Relaxed structures: AlP0.6875Sb0.3125/GaP0.5Sb0.5 on AlAs(001)

Each layer is strained to the substrate's lattice, and an alloy is one quasirandom cell.

A superlattice of the two layers (Al24Ga24P32Sb16), relaxed in r2SCAN:
96
Lattice="8.0115 0 0 0 8.0115 0 0 0 34.5945" pbc="T T T"
Al 0.096 0.003 0.616
Al 3.883 0.134 0.709
Al 0.007 4.005 0.731
Al 4 3.882 0.829
P 1.969 0.018 2.096
P 1.982 3.992 2.141
Sb 6.018 0.008 2.176
P 6.026 3.988 2.158
Al 1.969 1.984 3.483
Al 2.009 6.031 3.47
Al 5.991 5.866 3.642
Al 6.026 2.139 3.657
P 0.047 2.005 4.914
P 3.946 2.004 4.877
P 0.047 6.015 4.879
P 3.948 6.01 4.932
Al 0.142 4.016 6.185
Al 3.842 3.976 6.219
Al 0.012 0 6.267
Al 3.988 0.039 6.297
P 6.032 0.054 7.649
P 1.978 0.03 7.659
P 1.97 3.972 7.658
Sb 6.019 3.988 7.693
Al 1.992 5.987 8.926
Al 1.883 2.022 9.071
Al 6.004 6.192 9.099
Al 6.164 1.858 9.241
P 0.076 2.011 10.669
Sb 3.965 2.005 10.671
Sb 0.056 6.005 10.669
Sb 3.938 5.993 10.669
Al 0.199 0.143 12.141
Al 0.009 3.873 12.236
Al 3.78 8.005 12.289
Al 4.011 3.994 12.374
Sb 6.032 0.008 13.591
P 1.978 3.979 13.677
P 6.042 3.973 13.673
P 1.949 0.022 13.76
Al 2.004 2.028 15.089
Al 5.996 2.094 15.135
Al 6.044 5.897 15.104
Al 1.968 5.978 15.059
P 8.007 2.008 16.415
P 4.009 5.996 16.397
P 4.001 2.015 16.451
P 0.001 5.986 16.452
Ga 8.003 0.019 17.78
Ga 4.101 4.02 17.769
Ga 7.938 3.969 17.758
Ga 4.011 8.001 17.801
P 6.023 0.003 19.14
P 1.982 0.02 19.158
P 6.031 3.985 19.164
Sb 2.002 4.003 19.292
Ga 6.017 1.978 20.544
Ga 6.097 6.011 20.467
Ga 1.875 6.204 20.648
Ga 2.004 1.829 20.714
P 4.06 1.91 21.987
P 7.967 1.948 21.974
P 7.941 6.07 21.978
Sb 4.041 6.042 22.082
Ga 7.995 4.007 23.238
Ga 7.885 0.01 23.406
Ga 4.003 3.788 23.409
Ga 4.173 0.162 23.586
Sb 1.971 0.047 25.001
P 6.083 0.078 24.96
Sb 1.94 3.925 24.973
Sb 6.053 3.966 24.974
Ga 6.017 6.198 26.352
Ga 6.157 1.849 26.534
Ga 2.026 5.983 26.541
Ga 1.818 1.991 26.724
P 7.928 1.92 28.113
Sb 4.05 1.952 28.101
Sb 7.958 6.047 28.075
Sb 4.087 6.08 28.103
Ga 7.833 3.839 29.476
Ga 4.238 4.01 29.648
Ga 8.003 0.124 29.687
Ga 4.001 0.019 29.852
Sb 1.973 3.976 30.936
P 6.058 0.044 31.12
P 1.945 0.068 31.12
P 6.096 3.959 31.095
Ga 6.169 6.01 32.392
Ga 1.833 6.098 32.415
Ga 6.029 2 32.54
Ga 1.996 1.963 32.58
Sb 3.998 5.988 33.846
P 0.008 2.022 33.933
P 4.003 2.029 33.909
P 0.004 5.999 33.907
